Relaxed structures from a DFT study of NH2 adsorbed on Si(100)-(2×1), with one F on each dimer atom

They can include metastable forms and reference structures, such as a clean host or a free molecule. Learned potentials proposed many of the starting structures, and made any amorphous part.

A slab (F8H18NSi56, net moment 1 μB), relaxed in r2SCAN+rVV10 with the first 32 atoms held:
83
Lattice="10.8715 0 0 0 10.8715 0 0 0 27" pbc="T T F"
H 0.805 0.805 5.004
H 6.24 0.804 5
H 1.912 1.912 5.004
H 7.35 1.914 5
H 3.523 3.523 5.004
H 8.957 3.522 5
H 4.63 4.63 5.004
H 10.068 4.632 5
H 0.804 6.24 5
H 6.241 6.241 5.004
H 7.348 7.348 5.004
H 1.914 7.35 5
H 3.522 8.957 5
H 8.959 8.959 5.004
H 4.632 10.068 5
H 10.066 10.066 5.004
Si 0 0 5.927
Si 5.436 0 5.927
Si 2.718 2.718 5.927
Si 8.154 2.718 5.927
Si 0 5.436 5.927
Si 5.436 5.436 5.927
Si 2.718 8.154 5.927
Si 8.154 8.154 5.927
Si 4.077 1.359 7.286
Si 9.513 1.359 7.286
Si 1.359 4.077 7.286
Si 6.795 4.077 7.286
Si 4.077 6.795 7.286
Si 9.513 6.795 7.286
Si 1.359 9.513 7.286
Si 6.795 9.513 7.286
Si 8.13 0.024 8.644
Si 5.456 2.698 8.646
Si 10.855 2.727 8.639
Si 8.167 5.427 8.641
Si 2.7 5.454 8.646
Si 0.021 8.133 8.644
Si 5.427 8.171 8.639
Si 2.727 10.858 8.641
Si 4.079 4.075 9.938
Si 9.51 9.515 9.927
Si 1.343 1.348 9.953
Si 9.507 4.072 10.037
Si 6.806 6.811 9.953
Si 4.083 9.518 10.037
Si 6.794 1.36 10.079
Si 1.36 6.794 10.071
Si 2.717 2.709 11.266
Si 5.445 5.437 11.266
Si 8.174 8.178 11.286
Si 10.848 10.852 11.286
Si 10.859 5.412 11.431
Si 2.743 8.166 11.431
Si 8.161 2.736 11.452
Si 5.418 10.864 11.452
Si 9.575 1.327 12.733
Si 4.026 1.417 12.745
Si 1.405 4.024 12.717
Si 6.737 4.128 12.745
Si 4.13 6.749 12.717
Si 9.465 6.825 12.706
Si 6.826 9.451 12.733
Si 1.329 9.561 12.706
Si 2.213 0.497 13.929
Si 0.513 2.225 13.941
Si 4.909 3.246 13.944
Si 3.201 4.953 13.909
Si 7.657 5.941 13.929
Si 5.929 7.641 13.941
Si 8.075 0.079 14.034
Si 10.655 8.37 13.966
F 6.995 1.159 14.539
F 2.566 0.062 15.438
F 0.125 2.62 15.448
F 2.819 5.335 15.423
F 8.092 5.588 15.438
N 0.438 7.716 15.395
F 5.534 8.03 15.448
F 8.657 10.368 15.399
F 5.198 2.956 15.491
H 10.84 7.001 15.932
H 1.153 8.185 15.931

A slab (F8H18NSi56, net moment 1 μB), relaxed in r2SCAN+rVV10 with the first 32 atoms held:
83
Lattice="10.8715 0 0 0 10.8715 0 0 0 27" pbc="T T F"
H 0.805 0.805 5.004
H 6.24 0.804 5
H 1.912 1.912 5.004
H 7.35 1.914 5
H 3.523 3.523 5.004
H 8.957 3.522 5
H 4.63 4.63 5.004
H 10.068 4.632 5
H 0.804 6.24 5
H 6.241 6.241 5.004
H 7.348 7.348 5.004
H 1.914 7.35 5
H 3.522 8.957 5
H 8.959 8.959 5.004
H 4.632 10.068 5
H 10.066 10.066 5.004
Si 0 0 5.927
Si 5.436 0 5.927
Si 2.718 2.718 5.927
Si 8.154 2.718 5.927
Si 0 5.436 5.927
Si 5.436 5.436 5.927
Si 2.718 8.154 5.927
Si 8.154 8.154 5.927
Si 4.077 1.359 7.286
Si 9.513 1.359 7.286
Si 1.359 4.077 7.286
Si 6.795 4.077 7.286
Si 4.077 6.795 7.286
Si 9.513 6.795 7.286
Si 1.359 9.513 7.286
Si 6.795 9.513 7.286
Si 8.136 0.018 8.645
Si 5.457 2.697 8.648
Si 10.864 2.731 8.636
Si 8.156 5.423 8.639
Si 2.696 5.458 8.645
Si 0.021 8.133 8.648
Si 5.423 8.162 8.636
Si 2.731 10.869 8.639
Si 4.075 4.079 9.934
Si 9.512 9.513 9.94
Si 1.375 1.381 9.958
Si 9.508 4.072 10.024
Si 6.772 6.779 9.958
Si 4.082 9.518 10.024
Si 6.798 1.356 10.075
Si 1.361 6.793 10.078
Si 0.005 0.01 11.265
Si 2.738 2.75 11.304
Si 5.404 5.416 11.303
Si 8.144 8.149 11.265
Si 8.181 2.721 11.439
Si 10.845 5.411 11.428
Si 2.743 8.18 11.428
Si 5.433 10.845 11.439
Si 9.568 1.3 12.746
Si 4.018 1.373 12.715
Si 1.37 4.03 12.737
Si 6.781 4.137 12.714
Si 4.124 6.784 12.737
Si 9.464 6.837 12.713
Si 6.854 9.458 12.745
Si 1.317 9.562 12.713
Si 2.21 0.489 13.938
Si 0.505 2.209 13.945
Si 2.454 5.7 13.938
Si 7.665 5.944 13.938
Si 5.945 7.65 13.945
Si 10.393 8.633 13.903
Si 8.681 10.345 13.944
Si 5.476 2.678 13.998
F 6.483 1.672 14.729
F 4.708 3.445 15.164
F 2.61 0.095 15.443
F 8.058 5.545 15.443
F 10.777 8.248 15.416
F 0.15 2.625 15.46
F 5.529 8.004 15.459
F 8.371 10.655 15.484
N 2.584 5.569 15.616
H 1.987 4.976 16.172
H 3.176 6.166 16.173

A slab (F8H18NSi56, net moment 1 μB), relaxed in r2SCAN+rVV10 with the first 32 atoms held:
83
Lattice="10.8715 0 0 0 10.8715 0 0 0 27" pbc="T T F"
H 0.805 0.805 5.004
H 6.24 0.804 5
H 1.912 1.912 5.004
H 7.35 1.914 5
H 3.523 3.523 5.004
H 8.957 3.522 5
H 4.63 4.63 5.004
H 10.068 4.632 5
H 0.804 6.24 5
H 6.241 6.241 5.004
H 7.348 7.348 5.004
H 1.914 7.35 5
H 3.522 8.957 5
H 8.959 8.959 5.004
H 4.632 10.068 5
H 10.066 10.066 5.004
Si 0 0 5.927
Si 5.436 0 5.927
Si 2.718 2.718 5.927
Si 8.154 2.718 5.927
Si 0 5.436 5.927
Si 5.436 5.436 5.927
Si 2.718 8.154 5.927
Si 8.154 8.154 5.927
Si 4.077 1.359 7.286
Si 9.513 1.359 7.286
Si 1.359 4.077 7.286
Si 6.795 4.077 7.286
Si 4.077 6.795 7.286
Si 9.513 6.795 7.286
Si 1.359 9.513 7.286
Si 6.795 9.513 7.286
Si 8.134 0.023 8.643
Si 5.455 2.707 8.64
Si 10.858 2.735 8.64
Si 8.156 5.424 8.638
Si 2.7 5.458 8.644
Si 0.027 8.136 8.641
Si 5.416 8.17 8.649
Si 2.744 10.835 8.647
Si 1.372 1.355 9.923
Si 4.09 4.095 9.933
Si 9.525 9.52 9.922
Si 9.499 4.079 10.04
Si 6.783 6.792 9.95
Si 6.793 1.371 10.063
Si 1.364 6.799 10.073
Si 4.072 9.486 10.093
Si 2.732 2.732 11.24
Si 8.166 8.162 11.242
Si 0.011 0.005 11.257
Si 5.426 5.439 11.303
Si 5.427 0.015 11.447
Si 10.838 5.452 11.424
Si 8.164 2.727 11.452
Si 2.72 8.116 11.518
Si 1.317 3.961 12.601
Si 9.576 1.312 12.721
Si 4.006 1.423 12.721
Si 6.763 4.135 12.738
Si 9.454 6.859 12.727
Si 6.876 9.496 12.683
Si 1.303 9.572 12.738
Si 4.141 6.706 12.829
Si 2.203 0.519 13.932
Si 0.498 2.233 13.93
Si 7.647 5.969 13.943
Si 5.979 7.718 13.896
Si 10.362 8.667 13.929
Si 8.659 10.383 13.918
Si 5.034 3.118 13.973
Si 3.826 5.092 14.57
F 2.315 5 15.117
F 2.603 0.142 15.44
F 5.601 2.543 15.372
F 0.105 2.643 15.427
F 8.064 5.593 15.447
F 5.608 8.252 15.376
F 10.743 8.282 15.439
F 8.255 10.765 15.422
N 4.879 5.548 15.833
H 4.828 6.435 16.314
H 5.344 4.847 16.394

A slab (F8H16Si56), relaxed in r2SCAN+rVV10 with the first 32 atoms held:
80
Lattice="10.8715 0 0 0 10.8715 0 0 0 27" pbc="T T F"
H 0.805 0.805 5.004
H 6.24 0.804 5
H 1.912 1.912 5.004
H 7.35 1.914 5
H 3.523 3.523 5.004
H 8.957 3.522 5
H 4.63 4.63 5.004
H 10.068 4.632 5
H 0.804 6.24 5
H 6.241 6.241 5.004
H 7.348 7.348 5.004
H 1.914 7.35 5
H 3.522 8.957 5
H 8.959 8.959 5.004
H 4.632 10.068 5
H 10.066 10.066 5.004
Si 0 0 5.927
Si 5.436 0 5.927
Si 2.718 2.718 5.927
Si 8.154 2.718 5.927
Si 0 5.436 5.927
Si 5.436 5.436 5.927
Si 2.718 8.154 5.927
Si 8.154 8.154 5.927
Si 4.077 1.359 7.286
Si 9.513 1.359 7.286
Si 1.359 4.077 7.286
Si 6.795 4.077 7.286
Si 4.077 6.795 7.286
Si 9.513 6.795 7.286
Si 1.359 9.513 7.286
Si 6.795 9.513 7.286
Si 8.127 0.027 8.645
Si 5.458 2.696 8.644
Si 10.852 2.726 8.644
Si 8.17 5.428 8.641
Si 2.703 5.451 8.639
Si 0.019 8.135 8.644
Si 5.428 8.174 8.644
Si 2.726 10.855 8.641
Si 4.08 4.074 9.931
Si 9.508 9.518 9.929
Si 1.348 1.345 9.957
Si 9.504 4.075 10.041
Si 6.809 6.806 9.957
Si 4.079 9.521 10.041
Si 6.792 1.363 10.081
Si 1.364 6.79 10.056
Si 2.722 2.71 11.261
Si 5.444 5.432 11.26
Si 8.173 8.19 11.302
Si 10.836 10.853 11.303
Si 0.005 5.411 11.422
Si 2.743 8.149 11.422
Si 8.157 2.743 11.453
Si 5.411 10.868 11.453
Si 9.552 1.334 12.745
Si 4.018 1.417 12.743
Si 1.411 4.018 12.71
Si 6.737 4.136 12.743
Si 4.136 6.743 12.71
Si 9.52 6.819 12.73
Si 1.335 9.506 12.731
Si 6.82 9.473 12.745
Si 10.162 8.864 13.622
Si 2.194 0.493 13.916
Si 0.502 2.224 13.933
Si 4.91 3.244 13.948
Si 3.202 4.952 13.906
Si 7.661 5.96 13.916
Si 5.93 7.652 13.933
Si 8.06 0.094 14.068
F 6.929 1.225 14.36
F 2.566 0.09 15.422
F 0.131 2.622 15.439
F 2.793 5.361 15.401
F 8.064 5.588 15.422
F 5.532 8.023 15.439
F 5.194 2.96 15.495
F 8.437 10.588 15.567
